Relaxed surfaces of Ni6MnO8 (Fm-3m)

Miller indices refer to the conventional cell with roughly a = 8.2 Å. A slab's termination, or an adsorbate's site, needn't be the most stable one. Unless it was free, the lattice is the bulk crystal's, which may come from another functional.

A (100) slab (3 Mn, 18 Ni and 24 O atoms, net moment 9 μB), relaxed in PBEsol with the first 15 atoms held:
45
Lattice="5.7627 0 0 0 5.8301 0 0 0 24.6803" pbc="T T F"
Ni 2.814 0 11.243
O 1.482 1.561 11.247
O 4.145 1.561 11.238
Mn 2.814 2.915 11.243
Ni 5.695 2.915 11.243
O 1.482 4.269 11.247
O 4.145 4.269 11.238
O 2.776 2.915 13.142
O 2.774 0 13.288
Ni 1.339 1.458 13.292
Ni 4.22 1.458 13.292
O 5.666 2.915 13.296
Ni 1.339 4.373 13.292
Ni 4.22 4.373 13.292
O 5.665 0 13.442
Ni 2.912 0 7.156
O 1.335 1.33 7.177
O 4.483 1.322 7.195
Ni 0.034 2.915 7.154
O 1.335 4.5 7.177
O 4.483 4.508 7.195
Mn 0.029 0 7.314
O 2.853 0 9.216
O 5.734 0 9.159
Ni 1.404 1.454 9.188
Ni 4.281 1.465 9.184
O 5.719 2.915 9.209
Ni 1.404 4.376 9.188
Ni 4.281 4.365 9.184
O 2.849 2.915 9.346
Ni 2.751 0 15.341
O 1.203 1.358 15.306
O 4.303 1.353 15.322
Ni 5.626 2.915 15.34
O 1.203 4.472 15.306
O 4.303 4.477 15.322
Mn 5.634 0 15.373
O 2.709 0 17.329
O 5.586 0 17.262
Ni 1.321 1.516 17.323
Ni 4.063 1.52 17.329
O 5.563 2.915 17.318
Ni 1.321 4.314 17.323
Ni 4.063 4.31 17.329
O 2.682 2.915 17.635

A (111) slab (6 Mn, 36 Ni and 48 O atoms, net moment 17.9 μB), relaxed in PBEsol:
90
Lattice="5.8301 0 0 0 10.0981 0 0 0 28.3124" pbc="T T F"
Ni 1.477 0.992 7.487
Ni 1.446 5.953 7.492
Ni 0.011 8.33 7.473
O 1.373 9.344 8.302
O 0.002 1.638 8.445
O 2.901 1.665 8.44
O 1.497 4.265 8.449
O 5.822 6.707 8.364
O 4.34 4.234 8.536
O 2.889 6.665 8.469
O 4.437 9.267 8.455
Mn 5.799 0.023 9.436
Ni 4.346 2.53 9.379
Mn 2.953 5.008 9.401
Ni 2.951 0.019 9.451
Ni 1.48 2.547 9.472
Ni 5.8 5.026 9.489
Ni 4.354 7.553 9.469
Ni 1.465 7.553 9.556
O 1.36 0.754 10.542
O 0.019 8.552 10.546
O 4.501 0.799 10.553
O 2.902 3.494 10.583
O 1.557 5.789 10.575
O 4.247 5.842 10.564
O 2.919 8.452 10.645
O 5.826 3.34 10.67
Ni 0.005 1.68 11.812
Ni 1.458 4.205 11.816
Ni 4.368 4.203 11.815
Ni 2.907 6.726 11.822
Ni 1.46 9.267 11.82
Ni 4.379 9.26 11.819
O 0.003 0.003 12.992
O 2.915 5.047 12.998
O 1.354 2.581 13.081
O 4.476 2.581 13.079
O 5.826 4.929 13.08
O 1.558 7.639 13.079
O 4.27 7.639 13.074
O 2.921 9.981 13.082
Ni 1.457 0.842 14.16
Ni 4.374 0.842 14.16
Mn 0.001 3.366 14.156
Ni 2.917 3.366 14.156
Ni 1.457 5.89 14.152
Ni 4.374 5.89 14.153
Mn 2.914 8.415 14.156
Ni 5.829 8.415 14.156
O 5.826 1.803 15.233
O 1.354 4.151 15.231
O 4.476 4.151 15.233
O 2.921 6.849 15.23
O 1.558 9.191 15.233
O 4.27 9.191 15.239
O 2.915 1.685 15.315
O 0.003 6.729 15.32
Ni 2.907 0.006 16.491
Ni 1.458 2.527 16.497
Ni 4.368 2.529 16.497
Ni 0.005 5.052 16.5
Ni 1.46 7.563 16.492
Ni 4.379 7.57 16.493
O 5.826 3.392 17.642
O 1.557 0.943 17.737
O 4.247 0.89 17.748
O 2.902 3.238 17.729
O 2.919 8.378 17.667
O 4.501 5.933 17.759
O 1.36 5.978 17.771
O 0.019 8.278 17.767
Ni 5.8 1.706 18.823
Ni 1.48 4.185 18.84
Ni 1.465 9.277 18.756
Ni 4.354 9.277 18.844
Mn 2.953 1.724 18.911
Ni 4.346 4.202 18.933
Ni 2.951 6.713 18.861
Mn 5.799 6.709 18.876
O 2.889 0.067 19.843
O 4.34 2.498 19.777
O 5.822 0.025 19.949
O 1.497 2.467 19.864
O 0.002 5.094 19.868
O 2.901 5.067 19.873
O 4.437 7.563 19.858
O 1.373 7.486 20.01
Ni 1.446 0.779 20.82
Ni 1.477 5.74 20.825
Ni 0.011 8.5 20.839

A (210) slab (6 Mn, 36 Ni and 48 O atoms, net moment 13.9 μB), relaxed in PBEsol with the first 32 atoms held:
90
Lattice="8.1975 0 0 4.0511 9.2075 0 0 0 24.5199" pbc="T T F"
O 8.129 2.672 10.083
O 8.076 9.043 10.788
O 8.129 0.1 10.93
Ni 4.003 4.572 10.859
O 6.056 4.573 10.864
Ni 8.102 4.572 10.859
O 10.148 4.57 10.854
Ni 6.029 9.175 10.859
Ni 10.128 9.175 10.859
O 8.076 6.471 11.636
O 1.804 1.801 11.765
O 6.203 1.805 11.778
Mn 8.102 1.803 11.771
Ni 6.029 6.407 11.771
Ni 10.128 6.407 11.771
O 3.982 6.342 11.907
O 8.076 3.505 12.613
Ni 1.93 3.638 12.684
Ni 6.029 3.638 12.684
Ni 3.956 8.242 12.684
O 6.001 8.24 12.679
Ni 8.054 8.242 12.684
O 10.107 8.243 12.689
O 3.982 3.77 12.755
O 8.076 0.934 13.46
Ni 1.93 0.869 13.596
Ni 6.029 0.869 13.596
Mn 3.956 5.473 13.596
O 5.855 5.471 13.59
O 10.254 5.475 13.602
O 3.982 0.805 13.731
O 3.929 7.176 14.437
O 7.794 1.76 7.008
Ni 6.062 1.979 7.311
Ni 8.162 6.525 7.343
O 4.206 1.99 7.367
Ni 9.093 2.784 7.417
O 6.123 6.555 7.36
O 10.16 6.579 7.352
Ni 4.066 6.621 7.452
O 4.078 8.423 7.985
O 2.17 3.757 8.145
Mn 4.048 3.596 8.168
O 5.912 3.707 8.206
Ni 6.005 8.262 8.22
Ni 10.325 8.289 8.191
O 8.094 8.272 8.27
Ni 8.215 0.983 8.825
O 4.031 5.369 8.912
Ni 4.007 0.915 9.003
O 6.083 0.855 9.049
Ni 6.09 5.494 8.985
Ni 10.177 5.523 8.993
O 2.014 0.828 9.117
O 8.13 5.612 9.128
Ni 1.988 2.715 9.939
O 3.999 2.809 9.882
Mn 8.098 7.352 9.948
Ni 6.065 2.722 9.965
O 6.198 7.305 10.015
O 9.992 7.324 9.976
O 6.015 2.778 14.374
O 1.873 2.707 14.486
Ni 3.973 2.698 14.515
Ni 8.02 2.661 14.527
Ni 6 7.283 14.519
Ni 10.07 7.271 14.52
O 8.053 7.495 14.5
O 3.926 4.641 15.309
O 2.063 0.008 15.42
O 5.864 0.061 15.431
Ni 5.96 4.494 15.493
Ni 10.098 4.5 15.519
Mn 8.024 9.139 15.507
O 8.025 4.572 15.619
O 3.988 1.668 16.213
O 6.099 6.287 16.219
O 10.014 6.304 16.191
Ni 8.076 6.371 16.28
Ni 3.823 6.459 16.334
O 7.769 1.582 16.359
Ni 1.991 1.743 16.384
Ni 5.874 1.729 16.466
Ni 11.274 8.952 16.682
Mn 7.976 3.363 17.034
O 7.861 8.108 17.011
O 6.117 3.416 17.138
Ni 5.999 8.095 17.131
O 1.574 3.366 17.156
O 4.242 7.891 17.452

A (210) slab (6 Mn, 36 Ni and 48 O atoms, net moment 12.8 μB), relaxed in PBEsol with the first 32 atoms held:
90
Lattice="8.1975 0 0 4.0511 9.2075 0 0 0 24.5199" pbc="T T F"
O 8.129 2.672 10.083
O 8.076 9.043 10.788
O 8.129 0.1 10.93
Ni 4.003 4.572 10.859
O 6.056 4.573 10.864
Ni 8.102 4.572 10.859
O 10.148 4.57 10.854
Ni 6.029 9.175 10.859
Ni 10.128 9.175 10.859
O 8.076 6.471 11.636
O 1.804 1.801 11.765
O 6.203 1.805 11.778
Mn 8.102 1.803 11.771
Ni 6.029 6.407 11.771
Ni 10.128 6.407 11.771
O 3.982 6.342 11.907
O 8.076 3.505 12.613
Ni 1.93 3.638 12.684
Ni 6.029 3.638 12.684
Ni 3.956 8.242 12.684
O 6.001 8.24 12.679
Ni 8.054 8.242 12.684
O 10.107 8.243 12.689
O 3.982 3.77 12.755
O 8.076 0.934 13.46
Ni 1.93 0.869 13.596
Ni 6.029 0.869 13.596
Mn 3.956 5.473 13.596
O 5.855 5.471 13.59
O 10.254 5.475 13.602
O 3.982 0.805 13.731
O 3.929 7.176 14.437
O 7.783 1.896 6.939
Ni 6.063 2.046 7.3
O 4.212 2.017 7.365
Ni 9.098 2.874 7.376
Ni 8.236 6.614 7.374
O 6.093 6.679 7.361
O 10.201 6.655 7.399
Ni 4.069 6.685 7.489
O 4.249 8.581 7.776
Ni 6.053 8.393 8.086
Mn 4.059 3.643 8.158
O 5.923 3.749 8.219
O 2.179 3.788 8.163
O 7.901 8.303 8.277
Ni 10.642 8.264 8.311
Ni 8.255 1.077 8.761
O 4.039 5.404 8.929
O 6.084 0.836 9.016
Ni 4.032 0.931 8.992
Ni 10.171 5.544 9.01
Ni 6.086 5.564 8.982
O 2.023 0.82 9.105
O 8.112 5.629 9.112
Ni 1.998 2.733 9.933
O 4.014 2.804 9.889
Mn 8.054 7.361 9.949
Ni 6.066 2.728 9.963
O 9.96 7.346 9.971
O 6.177 7.284 10.093
O 6.017 2.779 14.374
O 1.874 2.719 14.473
Ni 3.968 2.696 14.515
Ni 8.025 2.659 14.53
Ni 6.001 7.284 14.518
Ni 10.077 7.272 14.528
O 8.054 7.492 14.514
O 3.93 4.631 15.304
O 2.059 0.011 15.416
O 5.86 0.06 15.425
Ni 5.97 4.494 15.494
Ni 10.101 4.501 15.528
Mn 8.02 9.146 15.511
O 8.028 4.574 15.623
O 3.986 1.677 16.213
O 6.049 6.29 16.22
O 10.049 6.305 16.2
Ni 3.87 6.432 16.337
Ni 8.082 6.386 16.282
O 7.777 1.569 16.357
Ni 1.986 1.721 16.401
Ni 5.876 1.729 16.46
Ni 11.275 8.94 16.661
Mn 7.978 3.353 17.029
O 7.854 8.134 17.019
O 1.576 3.355 17.148
O 6.12 3.417 17.13
Ni 5.998 8.115 17.127
O 4.243 7.895 17.443

A (311) slab (5 Mn, 30 Ni and 40 O atoms, net moment 16.2 μB), relaxed in PBEsol with the first 27 atoms held:
75
Lattice="5.8301 0 0 -2.9151 9.6276 0 0 0 26.4129" pbc="T T F"
Ni 1.458 0.401 11.295
Ni 4.373 0.401 11.295
Mn 0 5.215 11.295
Ni 2.915 5.215 11.295
O 0 1.707 11.914
O -1.354 6.422 11.858
O 1.354 6.422 11.858
O 2.915 1.644 12.046
Ni 1.458 3.008 12.522
Ni 4.373 3.008 12.522
Ni 0 7.822 12.522
O 0 4.372 12.997
O 2.915 4.309 13.129
O -1.354 9.222 13.185
O 1.354 9.222 13.185
Ni 0 0.801 13.748
Mn 2.915 0.801 13.748
Ni -1.458 5.615 13.748
Ni 1.458 5.615 13.748
O 1.561 2.009 14.311
O 4.269 2.009 14.311
O 0 6.922 14.367
O 2.915 6.858 14.499
Ni 2.915 3.409 14.975
Ni -1.458 8.223 14.975
Ni 1.458 8.223 14.975
O 0 9.587 15.45
O 0 1.183 7.328
Ni 1.567 2.224 7.816
Ni 4.264 2.224 7.816
O 2.915 3.554 7.949
Ni 2.915 7.159 8.017
O 0 3.6 8.316
O -1.524 8.488 8.31
O 1.524 8.488 8.31
Mn 0 0.039 8.737
Ni 2.915 0.089 8.746
Ni 1.477 4.727 8.788
Ni 4.353 4.727 8.788
O 2.915 5.907 9.391
O 1.397 1.186 9.482
O 4.433 1.186 9.482
O 0 6.031 9.571
Ni 0 2.624 10.065
Ni -1.434 7.483 10.069
Ni 1.434 7.483 10.069
O 2.915 8.824 10.54
O 1.364 3.991 10.782
O 4.466 3.991 10.782
O 0 8.714 10.753
O 2.915 9.521 15.567
O 1.562 4.817 15.653
O 4.269 4.817 15.653
Ni 1.448 1.197 16.199
Ni 4.383 1.197 16.199
Ni 0 6.037 16.209
Mn 2.915 6.021 16.216
O 2.915 2.54 16.694
O -1.559 7.27 16.721
O 1.559 7.27 16.721
O 0 2.515 16.876
Ni 1.456 3.812 17.478
Ni 4.374 3.812 17.478
Ni 2.915 8.618 17.63
O 2.915 5.067 17.888
O 1.36 0.46 18.046
O 4.47 0.46 18.046
O 0 5.286 18.036
Mn 0 1.716 18.537
Ni 2.915 1.507 18.598
Ni -1.442 6.409 18.595
Ni 1.442 6.409 18.595
O 1.488 2.658 19.057
O 4.342 2.658 19.057
O 2.915 7.397 19.074
